Relaxed structures: KBrF

In KBrF, a fraction x of the K atoms was replaced by Rb. Every composition used one cell of 12 atoms with 4 of these sites, and the atoms and the lattice relaxed.

KBrF (I4/mmm), relaxed in r2SCAN (our DFT code):
{"group": "I4/mmm", "cell": {"a": 3.842, "c": 19.366}, "sites": [["Br", "4e", 0, 0, 0.4388], ["F", "4e", 0, 0, 0.3102], ["K", "4e", 0, 0, 0.176]]}

KBrF (I4/mmm), relaxed in AM05 (VASP):
{"group": "I4/mmm", "cell": {"a": 3.92, "c": 19.296}, "sites": [["Br", "4e", 0, 0, 0.4385], ["F", "4e", 0, 0, 0.3112], ["K", "4e", 0, 0, 0.1751]]}

KBrF (I4/mmm), relaxed in TM (VASP):
{"group": "I4/mmm", "cell": {"a": 3.801, "c": 19.194}, "sites": [["Br", "4e", 0, 0, 0.4381], ["F", "4e", 0, 0, 0.3096], ["K", "4e", 0, 0, 0.1742]]}

KBrF (I4/mmm), relaxed in r2SCAN+D3(BJ)-ATM (our DFT code):
{"group": "I4/mmm", "cell": {"a": 3.813, "c": 19.29}, "sites": [["Br", "4e", 0, 0, 0.4387], ["F", "4e", 0, 0, 0.31], ["K", "4e", 0, 0, 0.1757]]}

KBrF (started in I4/mmm), relaxed in optB88-vdW (SIESTA):
{"group": "Fmmm", "cell": {"a": 5.401, "b": 5.402, "c": 19.469}, "sites": [["Br", "8i", 0, 0, 0.4374], ["F", "8i", 0, 0, 0.3095], ["K", "8i", 0, 0, 0.1753]]}

RbK3Br4F4 (Amm2), relaxed in PBEsol (our DFT code):
{"group": "Amm2", "cell": {"a": 5.507, "b": 5.508, "c": 19.184}, "sites": [["Br", "2a", 0, 0, 0.4383], ["Br", "2a", 0, 0, 0.5623], ["Br", "2b", 0.5, 0, 0.0603], ["Br", "2b", 0.5, 0, 0.9364], ["F", "2a", 0, 0, 0.3142], ["F", "2a", 0, 0, 0.6915], ["F", "2b", 0.5, 0, 0.1894], ["F", "2b", 0.5, 0, 0.8106], ["K", "2a", 0, 0, 0.8257], ["K", "2b", 0.5, 0, 0.3247], ["K", "2b", 0.5, 0, 0.6752], ["Rb", "2a", 0, 0, 0.1714]]}

RbK3Br4F4 (Amm2), relaxed in HSE06 (our DFT code):
{"group": "Amm2", "cell": {"a": 5.576, "b": 5.575, "c": 19.689}, "sites": [["Br", "2a", 0, 0, 0.4412], ["Br", "2a", 0, 0, 0.5598], ["Br", "2b", 0.5, 0, 0.0614], ["Br", "2b", 0.5, 0, 0.9429], ["F", "2a", 0, 0, 0.3091], ["F", "2a", 0, 0, 0.6839], ["F", "2b", 0.5, 0, 0.1877], ["F", "2b", 0.5, 0, 0.811], ["K", "2a", 0, 0, 0.1775], ["K", "2b", 0.5, 0, 0.3209], ["K", "2b", 0.5, 0, 0.6784], ["Rb", "2a", 0, 0, 0.8261]]}

RbK3Br4F4 (Amm2), relaxed in optB88-vdW (SIESTA):
{"group": "Amm2", "cell": {"a": 5.48, "b": 5.48, "c": 19.539}, "sites": [["Br", "2a", 0, 0, 0.438], ["Br", "2a", 0, 0, 0.5628], ["Br", "2b", 0.5, 0, 0.0607], ["Br", "2b", 0.5, 0, 0.9358], ["F", "2a", 0, 0, 0.3133], ["F", "2a", 0, 0, 0.6924], ["F", "2b", 0.5, 0, 0.1904], ["F", "2b", 0.5, 0, 0.8093], ["K", "2a", 0, 0, 0.8253], ["K", "2b", 0.5, 0, 0.3244], ["K", "2b", 0.5, 0, 0.6753], ["Rb", "2a", 0, 0, 0.1723]]}

RbKBr2F2 (Cmcm), relaxed in PBEsol (our DFT code):
{"group": "Cmcm", "cell": {"a": 5.578, "b": 19.238, "c": 5.579}, "sites": [["Br", "4c", 0, 0.1897, 0.25], ["Br", "4c", 0, 0.3135, 0.25], ["F", "4c", 0, 0.0646, 0.25], ["F", "4c", 0, 0.4414, 0.25], ["K", "4c", 0, 0.4246, 0.75], ["Rb", "4c", 0, 0.0782, 0.75]]}

RbKBr2F2 (Cmcm), relaxed in AM05 (VASP):
{"group": "Cmcm", "cell": {"a": 5.698, "b": 19.406, "c": 5.701}, "sites": [["Br", "4c", 0, 0.1874, 0.25], ["Br", "4c", 0, 0.31, 0.25], ["F", "4c", 0, 0.0594, 0.25], ["F", "4c", 0, 0.4347, 0.25], ["K", "4c", 0, 0.0749, 0.75], ["Rb", "4c", 0, 0.4217, 0.75]]}

RbKBr2F2 (Cmcm), relaxed in r2SCAN+D3(BJ)-ATM (our DFT code):
{"group": "Cmcm", "cell": {"a": 5.543, "b": 19.448, "c": 5.546}, "sites": [["Br", "4c", 0, 0.1909, 0.25], ["Br", "4c", 0, 0.3128, 0.25], ["F", "4c", 0, 0.0648, 0.25], ["F", "4c", 0, 0.4421, 0.25], ["K", "4c", 0, 0.4253, 0.75], ["Rb", "4c", 0, 0.0768, 0.75]]}

RbKBr2F2 (Cmcm), relaxed in HSE06 (our DFT code):
{"group": "Cmcm", "cell": {"a": 5.647, "b": 19.732, "c": 5.654}, "sites": [["Br", "4c", 0, 0.1918, 0.25], ["Br", "4c", 0, 0.3101, 0.25], ["F", "4c", 0, 0.066, 0.25], ["F", "4c", 0, 0.4402, 0.25], ["K", "4c", 0, 0.4282, 0.75], ["Rb", "4c", 0, 0.0756, 0.75]]}

RbKBr2F2 (Cmcm), relaxed in optB88-vdW (SIESTA):
{"group": "Cmcm", "cell": {"a": 5.545, "b": 19.611, "c": 5.551}, "sites": [["Br", "4c", 0, 0.1895, 0.25], ["Br", "4c", 0, 0.314, 0.25], ["F", "4c", 0, 0.0639, 0.25], ["F", "4c", 0, 0.4425, 0.25], ["K", "4c", 0, 0.4248, 0.75], ["Rb", "4c", 0, 0.0773, 0.75]]}

Rb3KBr4F4 (Amm2), relaxed in PBEsol (our DFT code):
{"group": "Amm2", "cell": {"a": 5.643, "b": 5.644, "c": 19.295}, "sites": [["Br", "2a", 0, 0, 0.4384], ["Br", "2a", 0, 0, 0.5619], ["Br", "2b", 0.5, 0, 0.0606], ["Br", "2b", 0.5, 0, 0.937], ["F", "2a", 0, 0, 0.3146], ["F", "2a", 0, 0, 0.6912], ["F", "2b", 0.5, 0, 0.1872], ["F", "2b", 0.5, 0, 0.8125], ["K", "2a", 0, 0, 0.825], ["Rb", "2a", 0, 0, 0.1718], ["Rb", "2b", 0.5, 0, 0.3288], ["Rb", "2b", 0.5, 0, 0.6711]]}

Rb3KBr4F4 (Amm2), relaxed in HSE06 (our DFT code):
{"group": "Amm2", "cell": {"a": 5.718, "b": 5.717, "c": 19.792}, "sites": [["Br", "2a", 0, 0, 0.4399], ["Br", "2a", 0, 0, 0.558], ["Br", "2b", 0.5, 0, 0.0577], ["Br", "2b", 0.5, 0, 0.9395], ["F", "2a", 0, 0, 0.3164], ["F", "2a", 0, 0, 0.6911], ["F", "2b", 0.5, 0, 0.1863], ["F", "2b", 0.5, 0, 0.8145], ["K", "2a", 0, 0, 0.8218], ["Rb", "2a", 0, 0, 0.1748], ["Rb", "2b", 0.5, 0, 0.3258], ["Rb", "2b", 0.5, 0, 0.6743]]}

Rb3KBr4F4 (Amm2), relaxed in optB88-vdW (SIESTA):
{"group": "Amm2", "cell": {"a": 5.615, "b": 5.617, "c": 19.666}, "sites": [["Br", "2a", 0, 0, 0.4381], ["Br", "2a", 0, 0, 0.5624], ["Br", "2b", 0.5, 0, 0.0607], ["Br", "2b", 0.5, 0, 0.9364], ["F", "2a", 0, 0, 0.3136], ["F", "2a", 0, 0, 0.6924], ["F", "2b", 0.5, 0, 0.1879], ["F", "2b", 0.5, 0, 0.8115], ["K", "2a", 0, 0, 0.825], ["Rb", "2a", 0, 0, 0.1725], ["Rb", "2b", 0.5, 0, 0.3279], ["Rb", "2b", 0.5, 0, 0.6716]]}

RbBrF (I4/mmm), relaxed in r2SCAN (our DFT code):
{"group": "I4/mmm", "cell": {"a": 4.04, "c": 19.646}, "sites": [["Br", "4e", 0, 0, 0.4394], ["F", "4e", 0, 0, 0.3129], ["Rb", "4e", 0, 0, 0.1727]]}

RbBrF (I4/mmm), relaxed in optB88-vdW (SIESTA):
{"group": "I4/mmm", "cell": {"a": 4.011, "c": 19.74}, "sites": [["Br", "4e", 0, 0, 0.438], ["F", "4e", 0, 0, 0.312], ["Rb", "4e", 0, 0, 0.172]]}
